Relaxed structures: InAs0.8125P0.1875/AlSb on GaSb(001)

Each layer is strained to the substrate's lattice, and an alloy is one quasirandom cell.

A superlattice of the two layers (Al24As20In24P4Sb24), relaxed in r2SCAN:
96
Lattice="8.6394 0 0 0 8.6394 0 0 0 36.5734" pbc="T T T"
In 4.32 -0.001 0.707
In 0 4.335 0.719
In 4.32 4.32 0.707
In 0 8.625 0.719
As 2.165 4.331 2.231
As 6.474 4.331 2.231
As 2.165 8.628 2.231
As 6.474 8.628 2.231
In 2.156 2.16 3.731
In 6.483 2.16 3.731
In 2.199 6.48 3.77
In 6.441 6.48 3.77
As 4.32 2.16 5.231
As 0 6.48 5.249
P 4.32 6.48 5.23
As 0 2.16 5.254
In 4.32 4.363 6.696
In 4.32 8.596 6.696
In 0 4.323 6.769
In 0 8.636 6.769
As 2.186 4.326 8.247
As 6.454 4.326 8.247
As 2.186 8.633 8.247
As 6.454 8.633 8.247
In 2.214 2.16 9.756
In 6.426 2.16 9.756
In 2.209 6.48 9.766
In 6.431 6.48 9.766
As 0 2.16 11.222
P 4.32 2.16 11.231
As 0 6.48 11.221
P 4.32 6.48 11.232
In 4.32 0.001 12.651
In 0 4.326 12.734
In 4.32 4.319 12.651
In 0 8.633 12.734
As 2.187 4.327 14.207
As 6.453 4.327 14.207
As 2.187 8.632 14.207
As 6.453 8.632 14.207
In 2.178 2.16 15.705
In 6.461 2.16 15.705
In 2.212 6.48 15.735
In 6.427 6.48 15.735
As 0 2.16 17.221
As 0 6.48 17.217
P 4.32 6.48 17.239
As 4.32 2.16 17.257
Al 0 4.323 18.505
Al 4.32 4.378 18.483
Al 0 8.637 18.505
Al 4.32 8.582 18.483
Sb 2.166 4.33 20.038
Sb 6.473 4.33 20.038
Sb 2.166 8.629 20.038
Sb 6.473 8.629 20.038
Al 2.17 2.16 21.574
Al 6.469 2.16 21.574
Al 2.157 6.48 21.595
Al 6.482 6.48 21.595
Sb 0 2.16 23.119
Sb 4.32 2.16 23.138
Sb 0 6.48 23.147
Sb 4.32 6.48 23.142
Al 0 0.007 24.685
Al 4.32 0.001 24.69
Al 0 4.313 24.685
Al 4.32 4.319 24.69
Sb 2.159 0.002 26.239
Sb 6.481 0.002 26.239
Sb 2.159 4.318 26.239
Sb 6.481 4.318 26.239
Al 2.16 2.16 27.792
Al 6.479 2.16 27.792
Al 2.159 6.48 27.79
Al 6.48 6.48 27.79
Sb 0 2.16 29.342
Sb 4.32 2.16 29.343
Sb 0 6.48 29.342
Sb 4.32 6.48 29.343
Al 0 0 30.893
Al 4.32 0.002 30.896
Al 0 4.319 30.893
Al 4.32 4.318 30.896
Sb 2.158 0.003 32.446
Sb 6.481 0.003 32.446
Sb 2.158 4.317 32.446
Sb 6.481 4.317 32.446
Al 2.154 2.16 34.006
Al 6.486 2.16 34.006
Al 2.161 6.48 33.996
Al 6.479 6.48 33.996
Sb 4.32 2.16 35.528
Sb 0 6.48 35.523
Sb 4.32 6.48 35.525
Sb 0 2.16 35.551
